Relaxed structures from a DFT study of the reaction Ge2H6(g) → GeH3* + GeH3* (dissociative adsorption; the two halves go to facing atoms of two dimer rows) at whichever two nearby dimer atoms give the lowest path (bare Si and bare Si) on clean Si(001)-2×1, strained by −1.5% in its plane

They can include metastable forms and reference structures, such as a clean host or a free molecule. Learned potentials proposed many of the starting structures, and made any amorphous part.

A slab (H32Si112), relaxed in r2SCAN+rVV10 with the first 64 atoms held:
144
Lattice="15.1441 0 0 0 15.1441 0 0 0 27.5" pbc="T T F"
H 1.893 0.771 6
H 5.679 0.771 6
H 9.465 0.771 6
H 13.251 0.771 6
H 1.893 3.015 6
H 5.679 3.015 6
H 9.465 3.015 6
H 13.251 3.015 6
H 1.893 4.557 6
H 5.679 4.557 6
H 9.465 4.557 6
H 13.251 4.557 6
H 1.893 6.801 6
H 5.679 6.801 6
H 9.465 6.801 6
H 13.251 6.801 6
H 1.893 8.343 6
H 5.679 8.343 6
H 9.465 8.343 6
H 13.251 8.343 6
H 1.893 10.587 6
H 5.679 10.587 6
H 9.465 10.587 6
H 13.251 10.587 6
H 1.893 12.129 6
H 5.679 12.129 6
H 9.465 12.129 6
H 13.251 12.129 6
H 1.893 14.373 6
H 5.679 14.373 6
H 9.465 14.373 6
H 13.251 14.373 6
Si 1.893 1.893 6.98
Si 5.679 1.893 6.98
Si 9.465 1.893 6.98
Si 13.251 1.893 6.98
Si 1.893 5.679 6.98
Si 5.679 5.679 6.98
Si 9.465 5.679 6.98
Si 13.251 5.679 6.98
Si 1.893 9.465 6.98
Si 5.679 9.465 6.98
Si 9.465 9.465 6.98
Si 13.251 9.465 6.98
Si 1.893 13.251 6.98
Si 5.679 13.251 6.98
Si 9.465 13.251 6.98
Si 13.251 13.251 6.98
Si 0 1.893 8.354
Si 3.786 1.893 8.354
Si 7.572 1.893 8.354
Si 11.358 1.893 8.354
Si 0 5.679 8.354
Si 3.786 5.679 8.354
Si 7.572 5.679 8.354
Si 11.358 5.679 8.354
Si 0 9.465 8.354
Si 3.786 9.465 8.354
Si 7.572 9.465 8.354
Si 11.358 9.465 8.354
Si 0 13.251 8.354
Si 3.786 13.251 8.354
Si 7.572 13.251 8.354
Si 11.358 13.251 8.354
Si 3.851 0 9.725
Si 7.555 0 9.725
Si 11.423 0 9.725
Si 15.127 0 9.726
Si 3.803 3.786 9.726
Si 7.508 3.786 9.725
Si 11.375 3.786 9.726
Si 15.079 3.786 9.725
Si 3.851 7.572 9.725
Si 7.555 7.572 9.725
Si 11.423 7.572 9.725
Si 15.127 7.572 9.726
Si 3.803 11.358 9.726
Si 7.508 11.358 9.725
Si 11.375 11.358 9.725
Si 15.08 11.358 9.725
Si 1.922 0.001 11.001
Si 9.494 -0.001 11.001
Si 1.864 3.786 11.001
Si 9.436 3.784 11.002
Si 1.922 7.573 11.002
Si 9.494 7.571 11.001
Si 1.864 11.358 11.002
Si 9.437 11.357 11.001
Si 5.709 0 11.194
Si 13.281 0 11.194
Si 5.649 3.786 11.194
Si 13.221 3.786 11.194
Si 5.709 7.572 11.194
Si 13.281 7.572 11.194
Si 5.649 11.358 11.194
Si 13.221 11.358 11.194
Si 1.893 1.894 12.347
Si 9.466 1.891 12.348
Si 1.893 5.679 12.346
Si 9.466 5.677 12.346
Si 1.894 9.466 12.348
Si 9.465 9.464 12.347
Si 9.466 13.249 12.346
Si 1.894 13.252 12.347
Si 5.679 1.893 12.614
Si 13.251 1.893 12.613
Si 5.679 5.679 12.614
Si 13.251 5.679 12.614
Si 5.679 9.466 12.613
Si 13.252 9.465 12.613
Si 5.68 13.251 12.614
Si 13.251 13.251 12.614
Si 3.689 1.781 13.89
Si 11.262 1.782 13.891
Si 0.097 2.005 13.89
Si 7.669 2.007 13.891
Si 0.097 5.565 13.89
Si 7.67 5.567 13.89
Si 3.689 5.793 13.889
Si 11.261 5.793 13.891
Si 3.69 9.354 13.891
Si 11.261 9.355 13.89
Si 0.098 9.576 13.891
Si 7.669 9.579 13.89
Si 0.098 13.137 13.89
Si 7.671 13.139 13.889
Si 3.69 13.365 13.891
Si 11.261 13.366 13.89
Si 0.991 -0.001 14.627
Si 8.563 0.001 14.628
Si 2.794 3.787 14.627
Si 10.371 3.788 14.631
Si 0.992 7.571 14.628
Si 8.561 7.573 14.629
Si 2.798 11.359 14.632
Si 10.371 11.36 14.631
Si 3.205 0.001 15.389
Si 10.777 0.001 15.391
Si 0.581 3.785 15.39
Si 8.156 3.787 15.389
Si 3.206 7.573 15.389
Si 10.775 7.574 15.389
Si 0.583 11.357 15.389
Si 8.156 11.359 15.389

A slab (Ge2H38Si112), relaxed in r2SCAN+rVV10 with the first 64 atoms held:
152
Lattice="15.1441 0 0 0 15.1441 0 0 0 27.5" pbc="T T F"
H 1.893 0.771 6
H 5.679 0.771 6
H 9.465 0.771 6
H 13.251 0.771 6
H 1.893 3.015 6
H 5.679 3.015 6
H 9.465 3.015 6
H 13.251 3.015 6
H 1.893 4.557 6
H 5.679 4.557 6
H 9.465 4.557 6
H 13.251 4.557 6
H 1.893 6.801 6
H 5.679 6.801 6
H 9.465 6.801 6
H 13.251 6.801 6
H 1.893 8.343 6
H 5.679 8.343 6
H 9.465 8.343 6
H 13.251 8.343 6
H 1.893 10.587 6
H 5.679 10.587 6
H 9.465 10.587 6
H 13.251 10.587 6
H 1.893 12.129 6
H 5.679 12.129 6
H 9.465 12.129 6
H 13.251 12.129 6
H 1.893 14.373 6
H 5.679 14.373 6
H 9.465 14.373 6
H 13.251 14.373 6
Si 1.893 1.893 6.98
Si 5.679 1.893 6.98
Si 9.465 1.893 6.98
Si 13.251 1.893 6.98
Si 1.893 5.679 6.98
Si 5.679 5.679 6.98
Si 9.465 5.679 6.98
Si 13.251 5.679 6.98
Si 1.893 9.465 6.98
Si 5.679 9.465 6.98
Si 9.465 9.465 6.98
Si 13.251 9.465 6.98
Si 1.893 13.251 6.98
Si 5.679 13.251 6.98
Si 9.465 13.251 6.98
Si 13.251 13.251 6.98
Si 0 1.893 8.354
Si 3.786 1.893 8.354
Si 7.572 1.893 8.354
Si 11.358 1.893 8.354
Si 0 5.679 8.354
Si 3.786 5.679 8.354
Si 7.572 5.679 8.354
Si 11.358 5.679 8.354
Si 0 9.465 8.354
Si 3.786 9.465 8.354
Si 7.572 9.465 8.354
Si 11.358 9.465 8.354
Si 0 13.251 8.354
Si 3.786 13.251 8.354
Si 7.572 13.251 8.354
Si 11.358 13.251 8.354
Si 3.851 -0.001 9.726
Si 7.555 0 9.726
Si 11.42 0 9.727
Si 15.127 0 9.726
Si 3.803 3.786 9.727
Si 7.512 3.787 9.727
Si 11.375 3.786 9.726
Si 15.077 3.787 9.728
Si 3.85 7.572 9.723
Si 7.556 7.572 9.724
Si 11.422 7.571 9.723
Si 15.123 7.571 9.723
Si 3.804 11.359 9.725
Si 7.513 11.358 9.727
Si 11.379 11.36 9.723
Si 15.079 11.358 9.726
Si 1.922 -0.001 11.003
Si 9.491 0 11.006
Si 1.863 3.784 11.003
Si 9.44 3.79 11.008
Si 1.918 7.568 10.994
Si 9.495 7.572 10.998
Si 1.865 11.357 11
Si 9.445 11.362 11.002
Si 13.28 0.002 11.194
Si 5.651 3.785 11.192
Si 13.218 3.79 11.198
Si 5.708 7.572 11.189
Si 13.279 7.57 11.193
Si 5.651 11.36 11.191
Si 13.221 11.357 11.196
Si 5.71 15.143 11.195
Si 9.463 1.894 12.349
Si 1.889 5.68 12.346
Si 9.465 5.683 12.349
Si 1.888 9.459 12.338
Si 9.476 9.469 12.333
Si 1.895 13.248 12.347
Si 1.894 1.891 12.351
Si 9.465 13.251 12.354
Si 5.681 1.892 12.613
Si 13.246 1.895 12.615
Si 5.683 5.679 12.609
Si 13.236 5.684 12.621
Si 5.682 9.466 12.605
Si 13.242 9.461 12.612
Si 5.682 13.249 12.616
Si 13.25 13.253 12.612
Si 7.691 9.567 13.844
Si 3.693 1.779 13.893
Si 11.256 1.789 13.894
Si 0.094 2.003 13.892
Si 7.668 2.004 13.894
Si 0.091 5.567 13.89
Si 7.679 5.577 13.87
Si 3.692 5.788 13.88
Si 11.248 5.814 13.906
Si 11.255 9.334 13.894
Si 3.687 9.352 13.871
Si 0.093 9.572 13.883
Si 0.097 13.137 13.888
Si 7.669 13.133 13.901
Si 3.691 13.36 13.892
Si 11.264 13.369 13.894
Si 0.987 -0.001 14.631
Si 2.799 3.786 14.627
Si 10.362 3.801 14.624
Si 0.984 7.57 14.633
Si 2.795 11.354 14.626
Si 10.39 11.352 14.618
Si 8.56 15.142 14.635
Si 8.462 7.577 14.783
Si 10.775 0.006 15.391
Si 0.586 3.787 15.385
Si 8.147 3.799 15.374
Si 3.212 7.573 15.374
Si 10.768 7.581 15.436
Si 8.174 11.33 15.362
Si 0.578 11.352 15.384
Si 3.203 15.141 15.389
H 7.503 7.701 16.248
H 5.126 10.196 16.432
Ge 6.909 7.794 17.741
Ge 5.49 9.741 17.838
H 6.205 6.449 17.872
H 8.165 7.843 18.601
H 4.233 9.355 18.608
H 6.251 10.839 18.565

A slab (Ge2H38Si112), relaxed in r2SCAN+rVV10 with the first 64 atoms held:
152
Lattice="15.1441 0 0 0 15.1441 0 0 0 27.5" pbc="T T F"
H 1.893 0.771 6
H 5.679 0.771 6
H 9.465 0.771 6
H 13.251 0.771 6
H 1.893 3.015 6
H 5.679 3.015 6
H 9.465 3.015 6
H 13.251 3.015 6
H 1.893 4.557 6
H 5.679 4.557 6
H 9.465 4.557 6
H 13.251 4.557 6
H 1.893 6.801 6
H 5.679 6.801 6
H 9.465 6.801 6
H 13.251 6.801 6
H 1.893 8.343 6
H 5.679 8.343 6
H 9.465 8.343 6
H 13.251 8.343 6
H 1.893 10.587 6
H 5.679 10.587 6
H 9.465 10.587 6
H 13.251 10.587 6
H 1.893 12.129 6
H 5.679 12.129 6
H 9.465 12.129 6
H 13.251 12.129 6
H 1.893 14.373 6
H 5.679 14.373 6
H 9.465 14.373 6
H 13.251 14.373 6
Si 1.893 1.893 6.98
Si 5.679 1.893 6.98
Si 9.465 1.893 6.98
Si 13.251 1.893 6.98
Si 1.893 5.679 6.98
Si 5.679 5.679 6.98
Si 9.465 5.679 6.98
Si 13.251 5.679 6.98
Si 1.893 9.465 6.98
Si 5.679 9.465 6.98
Si 9.465 9.465 6.98
Si 13.251 9.465 6.98
Si 1.893 13.251 6.98
Si 5.679 13.251 6.98
Si 9.465 13.251 6.98
Si 13.251 13.251 6.98
Si 0 1.893 8.354
Si 3.786 1.893 8.354
Si 7.572 1.893 8.354
Si 11.358 1.893 8.354
Si 0 5.679 8.354
Si 3.786 5.679 8.354
Si 7.572 5.679 8.354
Si 11.358 5.679 8.354
Si 0 9.465 8.354
Si 3.786 9.465 8.354
Si 7.572 9.465 8.354
Si 11.358 9.465 8.354
Si 0 13.251 8.354
Si 3.786 13.251 8.354
Si 7.572 13.251 8.354
Si 11.358 13.251 8.354
Si 3.85 -0.001 9.725
Si 7.557 0 9.725
Si 11.421 0 9.727
Si 15.127 0.001 9.727
Si 3.802 3.786 9.726
Si 7.512 3.787 9.726
Si 11.374 3.786 9.728
Si 15.077 3.786 9.728
Si 3.849 7.572 9.723
Si 7.557 7.572 9.724
Si 11.423 7.571 9.724
Si 15.123 7.571 9.724
Si 3.804 11.358 9.725
Si 7.514 11.358 9.726
Si 11.38 11.36 9.724
Si 15.079 11.358 9.726
Si 1.922 0 11.003
Si 9.492 0.001 11.006
Si 1.863 3.784 11.004
Si 9.439 3.792 11.009
Si 1.918 7.567 10.996
Si 9.495 7.572 10.999
Si 1.865 11.356 11.001
Si 9.446 11.362 11.001
Si 5.71 -0.001 11.191
Si 13.28 0.002 11.197
Si 5.65 3.786 11.19
Si 13.218 3.788 11.2
Si 5.708 7.572 11.188
Si 13.279 7.57 11.195
Si 5.651 11.358 11.189
Si 13.222 11.357 11.197
Si 9.463 1.895 12.35
Si 1.891 5.679 12.346
Si 1.888 9.458 12.34
Si 9.474 9.47 12.334
Si 1.895 13.25 12.347
Si 1.897 1.891 12.353
Si 9.463 5.686 12.352
Si 9.465 13.251 12.352
Si 5.68 1.892 12.608
Si 13.246 1.894 12.62
Si 5.682 5.68 12.608
Si 13.237 5.681 12.623
Si 5.683 9.465 12.603
Si 13.243 9.461 12.615
Si 5.682 13.249 12.61
Si 13.251 13.253 12.616
Si 7.69 9.566 13.845
Si 3.698 1.778 13.895
Si 11.253 1.79 13.898
Si 0.097 2.003 13.893
Si 7.663 2.005 13.889
Si 0.093 5.566 13.89
Si 7.675 5.581 13.873
Si 3.694 5.785 13.882
Si 11.246 5.808 13.906
Si 3.69 9.345 13.871
Si 11.255 9.333 13.894
Si 0.094 9.571 13.888
Si 0.1 13.139 13.891
Si 7.665 13.137 13.894
Si 3.694 13.36 13.888
Si 11.262 13.367 13.894
Si 0.997 -0.001 14.63
Si 8.552 0 14.634
Si 2.803 3.782 14.629
Si 10.351 3.799 14.627
Si 0.989 7.568 14.633
Si 2.806 11.351 14.621
Si 10.382 11.35 14.613
Si 8.455 7.58 14.801
Si 10.766 0.003 15.389
Si 0.589 3.786 15.386
Si 8.133 3.797 15.371
Si 3.215 7.569 15.376
Si 10.769 7.577 15.432
Si 8.166 11.337 15.358
Si 0.593 11.352 15.382
Si 3.213 15.139 15.39
H 7.476 7.611 16.258
H 5.158 10.174 16.388
Ge 7.35 8.182 17.77
Ge 5.582 9.822 17.807
H 8.744 8.702 18.078
H 7.082 6.881 18.519
H 6.14 11.053 18.508
H 4.404 9.244 18.58

A slab (Ge2H38Si112), relaxed in r2SCAN+rVV10 with the first 64 atoms held:
152
Lattice="15.1441 0 0 0 15.1441 0 0 0 27.5" pbc="T T F"
H 1.893 0.771 6
H 5.679 0.771 6
H 9.465 0.771 6
H 13.251 0.771 6
H 1.893 3.015 6
H 5.679 3.015 6
H 9.465 3.015 6
H 13.251 3.015 6
H 1.893 4.557 6
H 5.679 4.557 6
H 9.465 4.557 6
H 13.251 4.557 6
H 1.893 6.801 6
H 5.679 6.801 6
H 9.465 6.801 6
H 13.251 6.801 6
H 1.893 8.343 6
H 5.679 8.343 6
H 9.465 8.343 6
H 13.251 8.343 6
H 1.893 10.587 6
H 5.679 10.587 6
H 9.465 10.587 6
H 13.251 10.587 6
H 1.893 12.129 6
H 5.679 12.129 6
H 9.465 12.129 6
H 13.251 12.129 6
H 1.893 14.373 6
H 5.679 14.373 6
H 9.465 14.373 6
H 13.251 14.373 6
Si 1.893 1.893 6.98
Si 5.679 1.893 6.98
Si 9.465 1.893 6.98
Si 13.251 1.893 6.98
Si 1.893 5.679 6.98
Si 5.679 5.679 6.98
Si 9.465 5.679 6.98
Si 13.251 5.679 6.98
Si 1.893 9.465 6.98
Si 5.679 9.465 6.98
Si 9.465 9.465 6.98
Si 13.251 9.465 6.98
Si 1.893 13.251 6.98
Si 5.679 13.251 6.98
Si 9.465 13.251 6.98
Si 13.251 13.251 6.98
Si 0 1.893 8.354
Si 3.786 1.893 8.354
Si 7.572 1.893 8.354
Si 11.358 1.893 8.354
Si 0 5.679 8.354
Si 3.786 5.679 8.354
Si 7.572 5.679 8.354
Si 11.358 5.679 8.354
Si 0 9.465 8.354
Si 3.786 9.465 8.354
Si 7.572 9.465 8.354
Si 11.358 9.465 8.354
Si 0 13.251 8.354
Si 3.786 13.251 8.354
Si 7.572 13.251 8.354
Si 11.358 13.251 8.354
Si 3.849 0 9.725
Si 7.554 0 9.725
Si 11.419 0 9.726
Si 15.125 0 9.725
Si 3.805 3.786 9.726
Si 7.512 3.787 9.727
Si 11.377 3.785 9.724
Si 15.08 3.787 9.726
Si 3.851 7.572 9.724
Si 7.557 7.571 9.726
Si 11.423 7.572 9.724
Si 15.127 7.572 9.726
Si 3.803 11.358 9.726
Si 7.511 11.358 9.727
Si 11.375 11.36 9.725
Si 15.079 11.358 9.726
Si 1.919 0.001 11.001
Si 1.866 3.787 11.001
Si 9.444 3.786 11.003
Si 1.922 7.572 11.001
Si 9.497 7.567 11.001
Si 1.864 11.357 11.002
Si 9.44 11.357 11.005
Si 9.49 15.142 11.004
Si 13.279 0.001 11.194
Si 5.651 3.788 11.194
Si 13.221 3.789 11.195
Si 5.708 7.572 11.191
Si 13.281 7.572 11.194
Si 5.65 11.358 11.193
Si 13.22 11.359 11.194
Si 5.707 15.143 11.192
Si 1.891 1.894 12.346
Si 9.462 1.892 12.345
Si 1.894 5.68 12.348
Si 9.47 5.674 12.347
Si 1.893 9.464 12.348
Si 9.467 9.462 12.339
Si 1.89 13.252 12.346
Si 9.461 13.25 12.351
Si 5.676 1.891 12.608
Si 13.248 1.895 12.612
Si 5.684 5.681 12.613
Si 13.242 5.681 12.616
Si 5.68 9.464 12.61
Si 13.243 9.466 12.611
Si 5.678 13.251 12.614
Si 13.246 13.252 12.614
Si 3.688 1.782 13.888
Si 11.257 1.788 13.887
Si 0.093 2.006 13.889
Si 7.664 2 13.885
Si 0.093 5.567 13.887
Si 7.688 5.578 13.865
Si 3.694 5.795 13.889
Si 11.257 5.812 13.904
Si 11.254 9.346 13.888
Si 3.692 9.356 13.889
Si 0.091 9.577 13.887
Si 7.684 9.566 13.859
Si 0.093 13.138 13.889
Si 7.664 13.134 13.897
Si 3.686 13.367 13.888
Si 11.257 13.366 13.895
Si 0.984 0 14.628
Si 2.8 3.789 14.625
Si 10.367 3.799 14.619
Si 0.981 7.573 14.629
Si 2.796 11.361 14.626
Si 10.365 11.354 14.619
Si 8.558 15.14 14.631
Si 8.469 7.574 14.795
Si 3.199 0.002 15.387
Si 10.773 0.007 15.387
Si 0.586 3.787 15.386
Si 8.148 3.789 15.368
Si 3.199 7.576 15.386
Si 10.783 7.587 15.422
Si 8.152 11.337 15.371
Si 0.582 11.357 15.385
H 7.664 7.766 16.333
H 5.951 6.065 16.847
Ge 6.987 6.931 17.544
H 9.92 5.567 17.712
H 6.318 8.085 18.283
Ge 8.794 5.829 18.693
H 8.258 4.532 19.277
H 9.262 6.767 19.798

A slab (Ge2H40Si112), relaxed in r2SCAN+rVV10 with the first 64 atoms held:
154
Lattice="15.1441 0 0 0 15.1441 0 0 0 27.5" pbc="T T F"
H 1.893 0.771 6
H 5.679 0.771 6
H 9.465 0.771 6
H 13.251 0.771 6
H 1.893 3.015 6
H 5.679 3.015 6
H 9.465 3.015 6
H 13.251 3.015 6
H 1.893 4.557 6
H 5.679 4.557 6
H 9.465 4.557 6
H 13.251 4.557 6
H 1.893 6.801 6
H 5.679 6.801 6
H 9.465 6.801 6
H 13.251 6.801 6
H 1.893 8.343 6
H 5.679 8.343 6
H 9.465 8.343 6
H 13.251 8.343 6
H 1.893 10.587 6
H 5.679 10.587 6
H 9.465 10.587 6
H 13.251 10.587 6
H 1.893 12.129 6
H 5.679 12.129 6
H 9.465 12.129 6
H 13.251 12.129 6
H 1.893 14.373 6
H 5.679 14.373 6
H 9.465 14.373 6
H 13.251 14.373 6
Si 1.893 1.893 6.98
Si 5.679 1.893 6.98
Si 9.465 1.893 6.98
Si 13.251 1.893 6.98
Si 1.893 5.679 6.98
Si 5.679 5.679 6.98
Si 9.465 5.679 6.98
Si 13.251 5.679 6.98
Si 1.893 9.465 6.98
Si 5.679 9.465 6.98
Si 9.465 9.465 6.98
Si 13.251 9.465 6.98
Si 1.893 13.251 6.98
Si 5.679 13.251 6.98
Si 9.465 13.251 6.98
Si 13.251 13.251 6.98
Si 0 1.893 8.354
Si 3.786 1.893 8.354
Si 7.572 1.893 8.354
Si 11.358 1.893 8.354
Si 0 5.679 8.354
Si 3.786 5.679 8.354
Si 7.572 5.679 8.354
Si 11.358 5.679 8.354
Si 0 9.465 8.354
Si 3.786 9.465 8.354
Si 7.572 9.465 8.354
Si 11.358 9.465 8.354
Si 0 13.251 8.354
Si 3.786 13.251 8.354
Si 7.572 13.251 8.354
Si 11.358 13.251 8.354
Si 3.849 0 9.727
Si 7.555 0 9.732
Si 11.421 0 9.726
Si 15.128 0 9.73
Si 3.81 3.785 9.727
Si 7.518 3.786 9.729
Si 11.38 3.783 9.722
Si 15.098 3.785 9.727
Si 3.844 7.572 9.722
Si 7.541 7.572 9.72
Si 11.414 7.573 9.72
Si 15.117 7.571 9.719
Si 3.807 11.359 9.728
Si 7.515 11.359 9.729
Si 11.37 11.359 9.726
Si 15.088 11.362 9.723
Si 1.923 0 11.009
Si 1.882 3.795 11.018
Si 9.45 3.785 11.009
Si 1.911 7.57 10.988
Si 9.48 7.574 10.986
Si 9.439 11.348 11.02
Si 1.87 11.361 11.006
Si 9.496 15.142 11.009
Si 5.704 0 11.201
Si 13.277 -0.001 11.197
Si 5.656 3.785 11.196
Si 13.231 3.775 11.178
Si 5.696 7.573 11.196
Si 13.268 7.572 11.185
Si 5.655 11.36 11.196
Si 13.224 11.369 11.178
Si 1.872 5.695 12.35
Si 9.437 5.688 12.324
Si 9.416 9.446 12.349
Si 1.845 9.459 12.323
Si 1.89 1.894 12.355
Si 9.464 1.892 12.357
Si 9.46 13.249 12.358
Si 1.888 13.252 12.359
Si 5.671 1.894 12.621
Si 13.246 1.893 12.614
Si 5.698 5.678 12.615
Si 13.274 5.664 12.584
Si 5.694 9.468 12.615
Si 13.264 9.48 12.584
Si 5.669 13.251 12.623
Si 13.243 13.25 12.616
Si 11.268 5.71 13.818
Si 3.664 9.434 13.82
Si 11.262 9.438 13.824
Si 3.681 1.778 13.906
Si 11.262 1.773 13.905
Si 0.09 1.997 13.893
Si 7.663 1.996 13.897
Si 0.106 5.606 13.873
Si 7.699 5.616 13.875
Si 3.694 5.732 13.872
Si 0.098 9.535 13.869
Si 7.675 9.515 13.915
Si 0.085 13.139 13.898
Si 7.659 13.144 13.9
Si 3.682 13.375 13.914
Si 11.257 13.37 13.907
Si 2.744 3.761 14.645
Si 10.326 3.755 14.633
Si 2.732 11.394 14.636
Si 10.317 11.39 14.64
Si 0.978 15.139 14.642
Si 8.56 15.142 14.642
Si 0.596 7.571 15.046
Si 2.989 7.598 15.12
Si 8.219 7.552 15.099
Si 10.61 7.573 15.079
Si 3.193 0.007 15.406
Si 10.775 0.001 15.4
Si 0.534 3.801 15.366
Si 8.12 3.803 15.359
Si 0.524 11.335 15.37
Si 8.113 11.344 15.372
H 0.076 7.574 16.446
H 11.199 7.571 16.449
Ge 7.677 7.279 17.402
Ge 3.639 7.938 17.381
H 4.932 8.745 17.453
H 6.404 6.457 17.572
H 2.528 8.767 18.02
H 8.823 6.513 18.058
H 7.512 8.617 18.115
H 3.799 6.635 18.156

A slab (Ge2H38Si112), relaxed in r2SCAN+rVV10 with the first 64 atoms held:
152
Lattice="15.1441 0 0 0 15.1441 0 0 0 27.5" pbc="T T F"
H 1.893 0.771 6
H 5.679 0.771 6
H 9.465 0.771 6
H 13.251 0.771 6
H 1.893 3.015 6
H 5.679 3.015 6
H 9.465 3.015 6
H 13.251 3.015 6
H 1.893 4.557 6
H 5.679 4.557 6
H 9.465 4.557 6
H 13.251 4.557 6
H 1.893 6.801 6
H 5.679 6.801 6
H 9.465 6.801 6
H 13.251 6.801 6
H 1.893 8.343 6
H 5.679 8.343 6
H 9.465 8.343 6
H 13.251 8.343 6
H 1.893 10.587 6
H 5.679 10.587 6
H 9.465 10.587 6
H 13.251 10.587 6
H 1.893 12.129 6
H 5.679 12.129 6
H 9.465 12.129 6
H 13.251 12.129 6
H 1.893 14.373 6
H 5.679 14.373 6
H 9.465 14.373 6
H 13.251 14.373 6
Si 1.893 1.893 6.98
Si 5.679 1.893 6.98
Si 9.465 1.893 6.98
Si 13.251 1.893 6.98
Si 1.893 5.679 6.98
Si 5.679 5.679 6.98
Si 9.465 5.679 6.98
Si 13.251 5.679 6.98
Si 1.893 9.465 6.98
Si 5.679 9.465 6.98
Si 9.465 9.465 6.98
Si 13.251 9.465 6.98
Si 1.893 13.251 6.98
Si 5.679 13.251 6.98
Si 9.465 13.251 6.98
Si 13.251 13.251 6.98
Si 0 1.893 8.354
Si 3.786 1.893 8.354
Si 7.572 1.893 8.354
Si 11.358 1.893 8.354
Si 0 5.679 8.354
Si 3.786 5.679 8.354
Si 7.572 5.679 8.354
Si 11.358 5.679 8.354
Si 0 9.465 8.354
Si 3.786 9.465 8.354
Si 7.572 9.465 8.354
Si 11.358 9.465 8.354
Si 0 13.251 8.354
Si 3.786 13.251 8.354
Si 7.572 13.251 8.354
Si 11.358 13.251 8.354
Si 3.85 0 9.725
Si 7.553 0 9.729
Si 11.42 -0.001 9.725
Si 15.128 0 9.729
Si 3.809 3.785 9.725
Si 7.518 3.785 9.727
Si 11.378 3.783 9.722
Si 15.1 3.785 9.728
Si 3.841 7.572 9.726
Si 7.546 7.572 9.725
Si 11.411 7.573 9.723
Si 15.118 7.571 9.72
Si 3.807 11.36 9.726
Si 7.516 11.359 9.727
Si 11.369 11.359 9.727
Si 15.09 11.362 9.723
Si 1.924 0.002 11.006
Si 1.883 3.795 11.02
Si 9.448 3.783 11.008
Si 1.908 7.571 10.997
Si 9.483 7.573 11
Si 9.438 11.347 11.02
Si 1.872 11.363 11.007
Si 9.493 15.141 11.004
Si 5.705 0 11.198
Si 13.277 -0.001 11.196
Si 5.656 3.783 11.191
Si 13.23 3.771 11.176
Si 5.697 7.573 11.197
Si 13.269 7.572 11.184
Si 5.656 11.362 11.191
Si 13.224 11.372 11.177
Si 9.434 5.683 12.336
Si 1.847 9.462 12.33
Si 1.895 1.894 12.354
Si 9.463 1.888 12.353
Si 1.874 5.695 12.359
Si 9.412 9.449 12.361
Si 9.459 13.25 12.355
Si 1.89 13.255 12.357
Si 5.673 1.894 12.617
Si 13.245 1.891 12.615
Si 5.697 5.673 12.611
Si 13.274 5.662 12.58
Si 5.695 9.474 12.61
Si 13.267 9.481 12.58
Si 5.672 13.251 12.62
Si 13.242 13.252 12.617
Si 11.28 5.7 13.828
Si 3.672 9.437 13.82
Si 11.275 9.447 13.831
Si 3.686 1.778 13.906
Si 11.258 1.77 13.901
Si 0.093 1.993 13.888
Si 7.663 1.997 13.892
Si 0.097 5.589 13.876
Si 7.689 5.606 13.879
Si 3.7 5.729 13.873
Si 7.666 9.522 13.921
Si 0.09 9.552 13.873
Si 0.087 13.144 13.894
Si 7.661 13.14 13.898
Si 3.686 13.378 13.909
Si 11.254 13.373 13.903
Si 2.749 3.759 14.643
Si 10.322 3.752 14.635
Si 2.74 11.398 14.631
Si 10.316 11.393 14.641
Si 0.987 15.139 14.638
Si 8.558 15.141 14.639
Si 0.616 7.571 14.979
Si 10.578 7.573 15.015
Si 2.991 7.598 15.114
Si 8.194 7.551 15.097
Si 3.201 0.006 15.407
Si 10.773 0 15.403
Si 0.54 3.789 15.366
Si 8.114 3.796 15.366
Si 0.534 11.348 15.37
Si 8.11 11.347 15.383
Ge 7.687 7.277 17.409
Ge 3.644 7.95 17.371
H 4.949 8.739 17.43
H 6.417 6.454 17.597
H 8.845 6.515 18.049
H 2.545 8.804 17.999
H 7.531 8.617 18.12
H 3.787 6.656 18.163
